Relaxed point defects in K2CuTaO4 (P4/mmm)

Each is one defect in a periodic cell, named by the atoms that it adds and removes. Nearby atoms may have rearranged, and its site needn't be the most stable one. Unless it was free, the lattice is the bulk crystal's, which may come from another functional.

One Ta vacancy (Cu8K16O32Ta7, charge -5), loosely relaxed in r2SCAN:
63
Lattice="0 8.0243 -7.5021 8.0243 0 -7.5021 -8.0243 0 -7.5021" pbc="T T T"
O -0.023 5.985 -18.757
Ta 2.005 6.026 -18.757
O 2.006 7.837 -18.758
O -2.04 7.999 -18.759
K 0.018 3.995 -16.82
O 2.008 5.912 -16.765
O -2.003 6.021 -16.776
Cu -2.004 6.016 -15.007
Cu 2.007 6.016 -15.006
O 2.012 2.001 -13.417
O -2.111 2.004 -13.248
K -4.029 3.994 -13.188
O -6.021 5.905 -13.247
O -2.007 6.012 -13.237
O 6.016 6.012 -13.237
O 2.005 6.121 -13.246
K 0.167 0.165 -13.07
K 0.171 3.841 -13.061
K 3.847 3.845 -13.068
O -4.047 2.007 -11.254
Ta -1.998 2.003 -11.254
O -0.186 2.004 -11.253
O 4.199 2.005 -11.255
Ta 6.011 2.006 -11.255
O -6.016 3.977 -11.255
O -2.038 4.034 -11.253
O 6.053 4.034 -11.253
O 2.007 4.197 -11.251
O -3.988 5.987 -11.254
Ta -2.005 6.016 -11.255
O -0.023 6.047 -11.255
Ta 2.008 6.008 -11.254
O 4.036 6.049 -11.254
Ta 6.019 6.016 -11.255
O -1.974 7.999 -11.257
K 0.167 0.164 -9.44
K 3.842 0.168 -9.447
K 0.166 3.845 -9.442
K 3.847 3.845 -9.438
K -4.028 0.016 -9.318
O -6.02 2.01 -9.336
O -2.116 2.003 -9.262
O 6.124 2.005 -9.262
K -4.027 3.996 -9.32
O -2.005 6.021 -9.274
O 2.01 6.128 -9.262
O 2.002 2.009 -9.09
Cu -6.016 2.005 -7.595
Cu -2.006 2.004 -7.504
Cu 6.019 2.004 -7.504
Cu -2.007 6.016 -7.505
Cu 2.007 6.016 -7.503
Cu 2.005 2.005 -7.41
K 0.017 0.014 -5.686
K 3.994 0.015 -5.688
O -1.896 2.006 -5.746
O 2.008 2 -5.669
K 0.017 3.993 -5.688
K -4.177 0.164 -5.564
O 2.004 0.033 -3.75
O 0.035 2.003 -3.752
Ta 2.006 2.005 -3.751
K 0.017 0.015 -1.818

One Ta vacancy (Cu8K16O32Ta7, charge -4, atomic moments summing to 0.9 μB), loosely relaxed in r2SCAN:
63
Lattice="0 8.0243 -7.5021 8.0243 0 -7.5021 -8.0243 0 -7.5021" pbc="T T T"
O -0.021 5.986 -18.757
Ta 2.005 6.03 -18.757
O 2.006 7.842 -18.761
O -2.038 8.001 -18.758
K 0 4.013 -16.827
O 2.007 5.916 -16.765
O -2.004 6.02 -16.778
K -4.01 8.023 -16.826
Cu -2.005 6.016 -15.008
Cu 2.005 6.018 -15.005
O 2.012 2 -13.417
O -2.113 2.004 -13.248
K -4.01 4.012 -13.179
O -6.02 5.902 -13.247
O -2.006 6.013 -13.238
O 6.017 6.014 -13.237
O 2.004 6.123 -13.246
K -0.002 8.019 -13.179
K 0.14 0.139 -13.068
K 0.152 3.859 -13.057
K 3.873 3.871 -13.067
O -4.057 2.006 -11.254
Ta -1.993 2.003 -11.254
O -0.181 2.004 -11.253
O 4.194 2.005 -11.256
Ta 6.005 2.006 -11.255
O -6.016 3.966 -11.251
O -2.036 4.032 -11.254
O 6.051 4.032 -11.254
O 2.007 4.192 -11.253
O -3.99 5.988 -11.255
Ta -2.006 6.017 -11.256
O -0.021 6.046 -11.255
Ta 2.008 6.004 -11.253
O 4.034 6.048 -11.255
Ta 6.019 6.017 -11.256
O -1.975 8.001 -11.256
K 3.871 0.139 -9.45
K 0.147 0.144 -9.445
K 0.138 3.874 -9.445
K 3.867 3.865 -9.444
O -6.019 2.009 -9.309
O -2.115 2.003 -9.261
O 6.123 2.007 -9.262
K -4.016 4.008 -9.323
O -2.005 6.02 -9.276
O 2.011 6.126 -9.262
O 2.001 2.01 -9.09
Cu -6.016 2.005 -7.588
Cu -2.004 2.002 -7.504
Cu 6.017 2.006 -7.504
Cu -2.006 6.016 -7.506
Cu 2.009 6.015 -7.503
Cu 2.004 2.006 -7.416
K 4.008 0.001 -5.683
O -1.894 2.003 -5.746
O 2.008 2.001 -5.696
K 0.003 4.008 -5.683
K -4.159 0.147 -5.56
O 0.045 2.003 -3.751
O 2.005 0.044 -3.748
Ta 2.006 2.005 -3.75
K 0.005 0.004 -1.821

One interstitial Cu atom (Cu9K16O32Ta8, charge +2, atomic moments summing to 0.9 μB), loosely relaxed in r2SCAN:
65
Lattice="0 8.0243 -7.5021 8.0243 0 -7.5021 -8.0243 0 -7.5021" pbc="T T T"
K -0.559 8.023 -20.882
O 0.014 6.029 -18.791
O -2.039 8.022 -18.77
O 2.006 8.021 -18.811
Ta 2.005 5.95 -18.66
K -0.012 3.989 -16.786
O -1.985 6.007 -16.789
O 2.006 6.047 -16.771
K -3.977 8.022 -16.821
K -0.047 8.022 -16.817
K 4.061 8.02 -16.817
Cu -6.019 6.147 -15.053
Cu -2.075 2.092 -15.014
Cu -1.938 5.927 -15.014
Cu 2.005 6.04 -14.993
K -3.455 8.02 -13.379
O 2.004 1.857 -13.274
O -6.021 6.157 -13.275
Cu -6.02 8.02 -13.262
O -2.077 2.08 -13.228
K -4.017 4.032 -13.216
K 0.001 3.987 -13.215
K 4.008 3.989 -13.216
O -1.939 5.937 -13.227
O 5.949 5.937 -13.227
O 2.004 6.015 -13.225
K 0.016 8.022 -13.217
K 3.992 8.022 -13.216
O 0.013 1.989 -11.289
O 3.998 1.989 -11.289
O -6.019 4.03 -11.289
O 2.006 3.987 -11.289
O -4.026 6.029 -11.288
Ta 2.006 6.038 -11.274
O -1.974 8.021 -11.268
O 2.005 8.021 -11.25
O -4.026 2.018 -11.239
Ta -2.025 2.02 -11.249
Ta 6.036 2.02 -11.248
Ta 2.007 2.068 -11.158
O -2.007 4.009 -11.228
O 6.018 4.009 -11.227
Ta -1.988 5.998 -11.248
O 0.013 6 -11.239
O 3.998 5.999 -11.238
Ta 6 5.998 -11.248
O -6.018 2.031 -9.296
O -1.986 2.014 -9.287
O 2.008 1.973 -9.27
O 6.001 2.014 -9.287
K -3.998 3.989 -9.286
K -0.012 4.029 -9.287
K 4.026 4.03 -9.286
O -2.023 6.007 -9.287
O 2.006 5.992 -9.296
K -0.034 8.022 -9.319
Cu -6.019 1.875 -7.551
Cu 2.006 1.979 -7.491
Cu -1.939 2.092 -7.512
Cu -2.073 5.927 -7.511
O 2.003 2.003 -5.723
O -1.94 2.08 -5.725
K 0.001 4.031 -5.714
Ta 2.006 1.98 -3.773
O 0.013 2.019 -3.737

One interstitial Ta atom (Cu8K16O32Ta9, charge +5), loosely relaxed in r2SCAN:
65
Lattice="0 8.0243 -7.5021 8.0243 0 -7.5021 -8.0243 0 -7.5021" pbc="T T T"
O 1.993 7.947 -18.914
O 0.246 6.203 -18.63
O -1.559 7.978 -18.305
K 0.095 4.013 -16.796
O -2.072 5.715 -16.771
K 4.092 8.022 -16.776
O 0.697 7.235 -16.19
K -1.646 7.94 -15.426
Cu -1.938 2.006 -15.017
Cu -2.134 5.455 -14.971
Cu 1.579 6.463 -14.861
K 0.027 0.023 -13.555
O -5.864 5.906 -13.453
O 2.099 2.013 -13.321
K -3.95 3.799 -13.345
K 0.031 3.986 -13.296
K 4.099 4.111 -13.328
O 2.14 5.896 -13.291
K 4.089 7.994 -13.341
O -1.929 1.889 -13.209
O -2.095 5.931 -13.223
O 6.194 6.102 -13.169
Ta -5.849 5.864 -11.641
Ta 2.184 2.149 -11.442
O 0.041 6.008 -11.355
Ta 2.03 6.056 -11.363
O 2.04 8.012 -11.373
O 0.088 1.813 -11.332
O -3.942 1.911 -11.314
Ta -2.025 2.104 -11.265
O -5.979 4.022 -11.309
O -1.938 3.99 -11.312
O 2.062 4 -11.276
O 6.132 4.005 -11.329
Ta -1.921 6.037 -11.265
O 4.101 6.082 -11.32
O -1.973 8.01 -11.293
O 4.046 1.988 -11.224
Ta 5.984 5.905 -11.217
O -4.044 6.042 -11.156
Ta 0.39 0.063 -10.298
O 1.682 1.576 -9.463
K -4.135 0.008 -9.395
O -5.958 2.013 -9.391
O 2.052 6.022 -9.44
O 6.076 2.026 -9.312
O -1.958 2.18 -9.288
K 3.974 3.901 -9.29
K -4.009 4.042 -9.294
K 0.082 4.014 -9.327
O -1.948 5.975 -9.303
K 0.039 8.019 -9.321
Cu 2.122 5.962 -7.706
Cu 1.872 1.777 -7.621
Cu -5.946 2.01 -7.612
Cu -2.038 2.458 -7.497
Cu -1.896 5.983 -7.49
K -3.926 0.036 -5.754
O 2.032 1.999 -5.816
K 0.019 3.962 -5.82
O -2.017 2.046 -5.739
K 0.021 0.073 -5.608
Ta 2.034 1.944 -3.842
Ta -1.905 1.995 -3.76
O 0.059 2.001 -3.798

One interstitial Ta atom (Cu8K16O32Ta9, charge +4, atomic moments summing to 0.8 μB), loosely relaxed in r2SCAN:
65
Lattice="0 8.0243 -7.5021 8.0243 0 -7.5021 -8.0243 0 -7.5021" pbc="T T T"
O 1.972 7.951 -18.919
O 0.227 6.22 -18.641
O -1.585 7.984 -18.307
K 0.091 4.005 -16.81
O -2.069 5.716 -16.767
K 4.089 8.023 -16.786
O 0.709 7.234 -16.197
K -1.635 7.945 -15.418
Cu -1.94 2.001 -15.012
Cu -2.131 5.45 -14.974
Cu 1.586 6.462 -14.866
K 0.039 0.017 -13.555
O -5.871 5.904 -13.458
O 2.103 2.005 -13.321
K -3.947 3.805 -13.316
K 0.029 3.981 -13.276
K 4.101 4.103 -13.312
O 2.148 5.887 -13.3
K 4.083 7.997 -13.323
O -1.927 1.874 -13.209
O -2.091 5.939 -13.235
O 6.198 6.107 -13.175
Ta -5.859 5.871 -11.641
Ta 2.184 2.145 -11.436
O 0.044 6.002 -11.356
Ta 2.01 6.065 -11.368
O 2.045 8.007 -11.375
O 0.093 1.841 -11.332
O -3.945 1.942 -11.308
Ta -2.018 2.087 -11.258
O -5.997 4.027 -11.303
O -1.963 3.992 -11.312
O 2.07 3.992 -11.283
O 6.134 4.009 -11.329
Ta -1.934 6.007 -11.265
O 4.115 6.085 -11.325
O -1.969 8.021 -11.291
O 4.042 1.975 -11.216
Ta 5.987 5.897 -11.219
O -4.044 6.042 -11.162
Ta 0.366 0.076 -10.299
O 1.694 1.593 -9.458
K -4.125 0.004 -9.413
O -5.963 2.007 -9.384
O 2.065 6.015 -9.441
O 6.074 2.027 -9.304
O -1.957 2.19 -9.278
K 3.98 3.902 -9.303
K -4.009 4.038 -9.319
K 0.082 4.018 -9.349
O -1.949 5.982 -9.295
K 0.046 8.012 -9.343
Cu 2.129 5.957 -7.71
Cu 1.875 1.794 -7.624
Cu -5.943 2.004 -7.608
Cu -2.04 2.469 -7.492
Cu -1.895 5.987 -7.489
O 2.03 2.004 -5.824
K 0.02 3.956 -5.802
K -3.924 0.032 -5.737
O -2.022 2.044 -5.741
K 0.029 0.064 -5.593
Ta -1.89 1.97 -3.757
O 0.046 1.996 -3.796
Ta 2.053 1.956 -3.845

O in place of one K atom (Cu8K15O33Ta8, charge -1), relaxed in r2SCAN:
64
Lattice="0 8.0243 -7.5021 8.0243 0 -7.5021 -8.0243 0 -7.5021" pbc="T T T"
Ta 1.951 6.036 -18.762
O -0.03 5.99 -18.725
O -2.053 8.023 -18.734
K -0.044 4.021 -16.785
O -2.027 6.021 -16.767
O 1.97 6.037 -16.764
K -4.029 8.023 -16.791
K -0.036 8.023 -16.82
K 3.982 8.022 -16.795
Cu -2.029 6.019 -14.987
Cu 1.967 6.033 -14.983
Cu 5.984 6.022 -14.974
Cu -6.072 6.206 -14.965
O -5.992 8.022 -15.01
O -2.084 2.048 -13.2
O 2.016 2.163 -13.202
K -4.035 4.004 -13.174
K -0.043 3.999 -13.186
K 3.99 4.019 -13.174
O -6.007 5.863 -13.203
O -2.036 6.015 -13.206
O 1.969 6.036 -13.201
O 5.941 5.974 -13.2
K 4.001 8.023 -13.178
O 1.989 0 -11.274
Ta -2.016 1.983 -11.262
Ta 1.952 1.988 -11.257
Ta 6.005 6.037 -11.262
Ta -6.049 2.015 -11.217
O -4.051 2.003 -11.223
O -0.031 2.028 -11.225
O 3.98 2.004 -11.22
Ta 5.983 2.006 -11.225
O -6.052 4.01 -11.227
O -2.04 4.015 -11.224
O 1.972 4.011 -11.226
O 5.985 4.008 -11.223
O -4.043 6.018 -11.221
Ta -2.045 6.014 -11.225
O -0.032 6.014 -11.234
Ta 1.974 6.009 -11.218
O 3.974 6.019 -11.222
O 1.97 8.021 -11.173
O -2.03 2.003 -9.264
O 1.97 1.988 -9.262
O 5.994 2 -9.252
K -4.037 4.014 -9.285
K -0.045 4 -9.283
K 3.988 4.009 -9.286
O -2.029 6.025 -9.253
O -6.071 2.125 -9.242
O 1.951 5.891 -9.241
K -0.036 8.022 -9.197
Cu -6.074 1.816 -7.46
Cu -2.03 2.003 -7.484
Cu 1.967 1.988 -7.48
Cu 5.984 2.002 -7.471
K -4.057 0 -5.679
K -0.039 -0.001 -5.657
O -2.037 2.005 -5.703
O 1.968 1.981 -5.698
K -0.043 4.024 -5.685
O -2.037 -0.001 -3.729
O -0.033 2.008 -3.73

O in place of one K atom (Cu8K15O33Ta8, charge -3), loosely relaxed in r2SCAN:
64
Lattice="0 8.0243 -7.5021 8.0243 0 -7.5021 -8.0243 0 -7.5021" pbc="T T T"
Ta -1.953 6.036 -18.808
O 0.04 5.993 -18.734
K 0.005 4.021 -16.79
O -1.97 6.041 -16.769
O 2.024 6.018 -16.773
K 4.048 8.021 -16.8
O 5.857 8.022 -15.05
Cu -5.992 6.02 -14.98
Cu -1.967 6.023 -14.995
Cu 2.026 6.018 -14.993
Cu 6.036 6.109 -14.984
O 2.078 2.054 -13.211
O -2.02 2.155 -13.171
K -3.959 4.015 -13.193
K -0.002 3.994 -13.207
K 4.067 4.011 -13.192
O 6.005 5.867 -13.171
O -5.947 5.969 -13.21
O -1.976 6.037 -13.22
O 2.026 6.015 -13.214
K 4.106 8.023 -13.22
O -1.996 0.001 -11.259
Ta -1.953 1.988 -11.305
Ta 2.018 1.989 -11.267
Ta -6.006 6.034 -11.267
O 0.041 6.023 -11.252
O 2.044 0 -11.248
Ta -5.985 2.006 -11.233
O -3.999 2.006 -11.223
O 0.04 2.03 -11.232
O 4.031 2.008 -11.239
Ta 6.049 2.019 -11.198
O -5.99 4.009 -11.231
O -1.976 4.01 -11.248
O 2.033 4.016 -11.231
O 6.048 4.015 -11.245
O -3.993 6.018 -11.244
Ta -1.976 6.006 -11.198
Ta 2.04 6.018 -11.231
O 4.026 6.021 -11.219
K -3.956 0.001 -9.307
K 0.009 0 -9.342
O -6.003 1.996 -9.257
O -1.971 1.987 -9.266
O 2.024 2.009 -9.271
O 6.075 2.156 -9.312
K -3.951 4.009 -9.291
K 0.005 4.004 -9.29
K 4.072 4.017 -9.292
O -1.95 5.869 -9.315
O 2.021 6.032 -9.256
Cu 6.034 1.919 -7.481
Cu -5.992 2.006 -7.479
Cu -1.968 2.002 -7.492
Cu 2.027 2.008 -7.492
K -3.974 0.001 -5.675
K 0.006 0.001 -5.663
O -1.977 1.986 -5.717
O 2.028 2.008 -5.712
K -0.004 4.032 -5.705
O 0.04 2.006 -3.753
O -1.975 0.002 -3.709
O 2.031 0.001 -3.738
K -0.067 0.001 -1.618

O in place of one Ta atom (Cu8K16O33Ta7, charge -3), loosely relaxed in r2SCAN:
64
Lattice="0 8.0243 -7.5021 8.0243 0 -7.5021 -8.0243 0 -7.5021" pbc="T T T"
K -0.06 7.806 -20.733
O -0.021 5.954 -18.759
O 2.043 7.814 -18.778
Ta 1.992 6.017 -18.74
K -0.031 4.042 -16.827
O -2.001 6.041 -16.777
O 2.011 5.925 -16.748
Cu 1.735 2.091 -14.962
Cu -2.04 6.062 -15.009
Cu 2.026 6.061 -14.991
O 1.707 1.619 -13.271
O -2.095 2.023 -13.269
K -0.027 4.201 -13.267
K -4.031 4.011 -13.197
O -6.01 5.851 -13.229
O -2.033 6.05 -13.236
O 5.97 5.963 -13.237
O 2.01 6.211 -13.231
K 3.864 3.905 -13.11
O 1.152 2.336 -12.046
O 0.001 1.691 -11.493
O -1.993 0.003 -11.285
Ta -2.062 2.011 -11.3
O 4.167 2.001 -11.341
Ta 5.968 2.02 -11.273
O -1.877 3.986 -11.302
O 6.028 4.027 -11.252
O 2.099 4.27 -11.272
O -0.007 6.101 -11.27
O -1.99 8.003 -11.252
Ta -6.056 2.029 -11.181
O -3.944 2.033 -11.177
O -5.953 3.954 -11.172
O -3.958 5.936 -11.234
Ta -2.011 6.049 -11.243
Ta 5.992 6.009 -11.242
Ta 1.995 6.071 -11.233
O 4.053 6.101 -11.232
K 0.197 3.862 -9.488
K 0.177 0.101 -9.413
K 3.814 0.197 -9.433
K 3.823 3.833 -9.417
K -3.986 0.024 -9.262
O -1.874 2.01 -9.332
O 6.062 2.005 -9.29
K -3.98 4.024 -9.278
O -1.973 5.984 -9.281
O -5.944 2.078 -9.164
O 1.99 6.134 -9.241
O 1.944 2.008 -9.006
Cu -1.894 2.009 -7.549
Cu 6.022 2.011 -7.53
Cu -2.025 5.955 -7.51
Cu 2.014 5.988 -7.487
Cu 2.009 2.007 -7.322
O -1.888 2.007 -5.774
K 3.999 0.017 -5.698
K 0.024 0.052 -5.681
K 0.022 3.981 -5.681
K -4.142 0.078 -5.602
O 2.078 1.997 -5.567
O 0.057 1.997 -3.685
O 2.106 0.088 -3.625
K -0.02 0.005 -1.799

O in place of one Ta atom (Cu8K16O33Ta7, charge -5), loosely relaxed in r2SCAN:
64
Lattice="0 8.0243 -7.5021 8.0243 0 -7.5021 -8.0243 0 -7.5021" pbc="T T T"
K -0.031 7.713 -20.693
O 1.934 7.817 -18.814
O -2.005 7.999 -18.765
O -0.049 5.916 -18.687
Ta -2.048 5.995 -18.682
Ta 1.976 6.015 -18.675
K -0.092 4.025 -16.696
O 1.981 5.998 -16.69
O -2.026 6.055 -16.713
Cu 5.95 5.95 -14.945
Cu -2.075 6.088 -14.945
Cu 2.009 6.113 -14.933
O -2.417 2.004 -13.232
O 0.605 2.003 -13.195
K -0.03 4.318 -13.183
O -6.044 5.792 -13.17
O 5.939 5.945 -13.172
O -2.085 6.089 -13.174
O 1.982 6.236 -13.17
K -4.085 4.01 -13.1
K 3.85 3.927 -13.028
O -0.122 2.002 -11.865
Ta -2.036 2.008 -11.306
O 4.157 2.005 -11.321
Ta 5.971 2.011 -11.276
O -2.005 4.036 -11.268
O 1.939 4.216 -11.309
O 6.013 4.036 -11.177
O -4.017 5.979 -11.165
Ta -2.05 6.049 -11.182
Ta 1.978 6.021 -11.172
O -0.05 6.116 -11.185
O 4.01 6.06 -11.16
O -2.012 8 -11.182
Ta -6.095 2.007 -11.065
O -5.975 3.964 -11.058
O -4.001 2.002 -10.993
K 0.182 0.183 -9.468
K 3.785 0.224 -9.454
K 0.182 3.832 -9.467
O -1.718 2.009 -9.381
K 3.788 3.791 -9.448
K -3.947 0.026 -9.192
O -6.533 2.006 -9.16
O 6.061 2.007 -9.242
K -3.941 3.991 -9.196
O -2.027 5.987 -9.212
O 1.979 6.046 -9.187
K -0.092 8.012 -9.197
O 1.949 2.007 -8.945
Cu -5.626 2.014 -7.645
Cu -1.941 2.006 -7.531
Cu 5.896 2.005 -7.477
Cu 2.01 5.921 -7.431
O -3.921 2.014 -7.207
Cu 1.997 2.009 -7.246
O -1.75 2.007 -5.682
K 3.937 0.001 -5.598
K 0.007 0.064 -5.636
K 0.007 3.947 -5.637
K -4.183 0.097 -5.527
O 2.075 2.007 -5.489
O 0.01 2.001 -3.733
O 2.044 0.046 -3.563

O in place of one Ta atom (Cu8K16O33Ta7, charge -2, atomic moments summing to 0.9 μB), loosely relaxed in r2SCAN:
64
Lattice="0 8.0243 -7.5021 8.0243 0 -7.5021 -8.0243 0 -7.5021" pbc="T T T"
K -0.074 7.814 -20.733
O -0.017 5.959 -18.756
Ta 1.991 6.028 -18.74
O 2.047 7.828 -18.726
K -0.043 4.049 -16.823
O -2.003 6.043 -16.776
O 2.012 5.893 -16.749
Cu 1.732 2.08 -14.975
Cu -6.003 6.009 -14.988
Cu 2.032 6.039 -14.992
Cu -2.041 6.065 -15.006
O 1.7 1.608 -13.282
O -2.099 2.02 -13.269
K -0.039 4.192 -13.271
K -4.004 4.039 -13.188
O -6.007 5.885 -13.23
O 5.965 5.963 -13.233
O -2.034 6.051 -13.232
O 2.014 6.172 -13.231
K 4.02 8.013 -13.193
K 3.845 3.891 -13.094
O 1.163 2.339 -12.06
O 0.012 1.712 -11.482
O -1.991 0.003 -11.283
Ta -2.062 2.01 -11.305
O 4.164 2.001 -11.307
Ta 5.969 2.02 -11.275
O -1.887 3.986 -11.301
O -0.004 6.094 -11.264
O -3.954 2.029 -11.195
O -5.948 3.945 -11.235
O 6.026 4.026 -11.248
O 2.095 4.256 -11.202
O -3.961 5.941 -11.23
Ta -2.012 6.047 -11.244
Ta 5.992 6.008 -11.244
Ta 1.993 6.059 -11.231
O 4.049 6.097 -11.228
O -1.991 8.004 -11.248
Ta -6.055 2.031 -11.147
K 0.142 3.905 -9.481
K 0.128 0.065 -9.422
K 3.883 0.144 -9.429
K 3.893 3.885 -9.408
K -3.976 0.024 -9.265
O -1.87 2.007 -9.332
O 6.08 2.007 -9.289
K -3.969 4.021 -9.279
O -1.977 5.984 -9.279
K -0.034 8.022 -9.299
O -5.956 2.081 -9.187
O 1.995 6.173 -9.238
O 1.956 2.01 -9.016
Cu -1.894 2.008 -7.548
Cu 6.024 2.011 -7.529
Cu -2.031 5.955 -7.507
Cu 2.007 2.005 -7.343
O -1.896 2.007 -5.773
K -0.003 0.019 -5.662
K -0.004 4.009 -5.666
K -4.148 0.088 -5.593
O 2.082 2 -5.636
O 2.104 0.098 -3.689
O 0.072 1.999 -3.707

O in place of one Ta atom (Cu8K16O33Ta7, charge -4, atomic moments summing to 0.9 μB), loosely relaxed in r2SCAN:
64
Lattice="0 8.0243 -7.5021 8.0243 0 -7.5021 -8.0243 0 -7.5021" pbc="T T T"
K 0.005 7.653 -20.678
O 1.957 7.823 -18.844
O -1.93 8.018 -18.778
O -0.027 5.906 -18.667
Ta -2.024 5.995 -18.661
Ta 1.998 6.015 -18.667
K -0.039 3.99 -16.673
O 2 6.018 -16.686
O -2.009 6.065 -16.702
Cu 5.954 5.948 -14.933
Cu -2.069 6.09 -14.933
Cu 2.018 6.131 -14.927
Cu 1.99 2.007 -14.683
O 0.311 2.005 -13.752
O -2.482 2.002 -13.245
K 0.008 4.379 -13.166
O -6.028 5.785 -13.162
O 5.963 5.938 -13.158
O -2.061 6.096 -13.159
O 1.997 6.245 -13.162
K -4.078 4.027 -13.105
K 3.945 8.008 -13.106
K 3.919 3.964 -13.044
O -0.079 2.003 -12.181
Ta -2.042 2.009 -11.362
O 4.167 2.005 -11.344
O -1.931 4.016 -11.281
O 1.959 4.211 -11.336
Ta 5.977 2.013 -11.237
O 6.029 4.03 -11.175
O -3.99 5.967 -11.156
Ta -2.024 6.049 -11.161
Ta 2 6.021 -11.163
O -0.027 6.128 -11.164
O 4.035 6.071 -11.153
O -1.998 8.007 -11.178
Ta -6.051 2.007 -11.035
O -3.949 2.002 -11.02
O -5.969 3.962 -11.048
K 0.179 0.151 -9.444
K 3.774 0.241 -9.44
O -1.726 2.009 -9.372
K 3.776 3.776 -9.434
K 0.179 3.866 -9.442
K -4.008 0.042 -9.189
O 6.054 2.009 -9.246
K -4.006 3.973 -9.191
O -2.012 5.977 -9.2
O 2 6.026 -9.182
O -6.2 2.009 -9.06
O 1.903 2.007 -8.92
Cu -2.201 2.007 -7.532
Cu 5.91 2.006 -7.475
Cu 2.019 5.908 -7.424
O -4.14 2.008 -7.343
Cu 1.994 2.004 -7.221
O -1.794 2.008 -5.719
K 0.025 0.076 -5.609
K 0.025 3.936 -5.61
K -4.107 0.055 -5.541
O 2.078 2.003 -5.458
O 0.04 2 -3.64
O 2.053 0.048 -3.546
K -0.04 0.025 -1.672

K in place of one O atom (Cu8K17O31Ta8, charge +1), loosely relaxed in r2SCAN:
64
Lattice="0 8.0243 -7.5021 8.0243 0 -7.5021 -8.0243 0 -7.5021" pbc="T T T"
K -0.078 7.824 -20.576
Ta -2.022 6.008 -18.723
O -0.004 6.01 -18.719
Ta 2.002 6.007 -18.74
O -1.992 8.019 -18.736
K -0.021 4.097 -16.86
O -2.009 6.009 -16.753
O 1.997 6.08 -16.771
K -3.985 7.937 -16.83
K 4.029 7.99 -16.765
K -0.047 8.012 -16.749
Cu -6.035 6.02 -14.986
Cu -2.008 6.013 -14.973
Cu 1.99 6.016 -14.986
Cu 6.018 6.022 -14.973
K 0.547 2.007 -14.751
O -2.02 2.004 -13.232
K -4.03 4.02 -13.176
O -6.039 6.018 -13.202
O -2.007 6.025 -13.193
O 1.987 6.014 -13.202
O 6.017 6.01 -13.193
K 3.995 8.017 -13.174
K 4.07 4.094 -13.132
K -0.079 4.212 -13.073
K -3.955 7.942 -13.129
O 0.076 2.006 -11.418
O 2.001 0.046 -11.298
O 3.973 2.007 -11.256
O 2.001 3.965 -11.296
Ta -6.015 2.006 -11.183
O -3.987 2.006 -11.23
Ta -2.021 2.006 -11.238
O -6.02 4.028 -11.217
O -1.993 4.016 -11.236
O 6.018 4.012 -11.215
O -4.018 6.023 -11.224
Ta -2.022 6.03 -11.222
O -0.004 6.025 -11.216
Ta 2.002 6.03 -11.238
O 4.006 6.012 -11.223
O -2.006 8.023 -11.216
O 2.005 8.008 -11.217
Ta 2.027 2.006 -11.055
K -0.021 7.941 -9.357
O -5.972 2.006 -9.262
O -1.932 2.007 -9.294
O 5.954 2.007 -9.258
K 4.027 4.045 -9.264
K -3.985 4.1 -9.33
O -2.009 6.029 -9.251
O 1.998 5.959 -9.268
O 1.962 2.005 -9.201
K -0.048 4.025 -9.248
Cu -4.821 2.007 -7.6
Cu -2.243 2.006 -7.488
Cu 5.791 2.006 -7.495
Cu 2.023 2.005 -7.422
K -0.008 0.03 -5.698
O -1.968 2.004 -5.677
O 2.015 2.005 -5.668
K -0.007 3.983 -5.696
Ta -2 2.007 -3.755
O 0.001 2.006 -3.678

K in place of one O atom (Cu8K17O31Ta8, charge +3), loosely relaxed in r2SCAN:
64
Lattice="0 8.0243 -7.5021 8.0243 0 -7.5021 -8.0243 0 -7.5021" pbc="T T T"
K -0.172 7.898 -20.653
O -0.042 6.04 -18.756
Ta 1.941 6.037 -18.78
K -0.025 4.056 -16.775
O -2.001 5.96 -16.753
O 1.904 6.246 -16.814
K -4.116 7.48 -16.652
K -0.148 8.013 -16.734
K 4.034 8.023 -16.734
Cu -2.008 2.006 -14.973
Cu -1.994 5.975 -14.969
Cu 1.878 6.141 -15.02
Cu 6.03 6.059 -14.969
K 1.851 2.007 -14.241
O -1.96 2.004 -13.199
K -4.063 4.033 -13.161
K -0.171 4.137 -13.155
K 4.095 4.095 -13.17
O -6.082 6.029 -13.244
O -2.053 6.017 -13.19
O 1.945 6.004 -13.244
O 5.972 6.016 -13.19
K -3.928 7.94 -13.169
K 3.961 8.005 -13.16
O 1.944 0.134 -11.465
O 1.949 3.875 -11.466
O -4.023 2.006 -11.253
Ta -2.05 2.007 -11.283
O 3.917 2.002 -11.263
O -0.042 5.993 -11.257
Ta 1.941 6.005 -11.278
O -2.072 0.002 -11.196
Ta -6.079 2.009 -11.173
O -0.006 2.006 -11.232
Ta 5.98 2.006 -11.195
O -2.072 4.009 -11.196
O 5.999 3.999 -11.214
O -6.044 4.054 -11.162
O 3.958 5.945 -11.237
Ta -2.046 6.037 -11.219
Ta 5.979 6.001 -11.219
O -4.067 6.09 -11.239
O 1.983 7.982 -11.163
Ta 1.965 2.006 -10.924
O 1.904 5.794 -9.312
O -2 6.076 -9.251
K -0.026 7.981 -9.275
O -5.84 2.007 -9.17
O -2.076 2.005 -9.203
O 5.931 2.007 -9.235
K -0.147 4.024 -9.231
K 4.032 4.012 -9.234
K -4.121 4.56 -9.152
Cu -3.97 2.007 -9.073
O 1.974 2.009 -9.099
Cu 1.877 5.897 -7.519
Cu -2.129 2.005 -7.408
Cu 1.985 2.006 -7.337
K -0.052 0.021 -5.662
K -0.053 3.992 -5.663
O -2.026 2.005 -5.636
O 1.961 2.004 -5.592
O -2.024 0.011 -3.713
O -0.005 2.005 -3.595
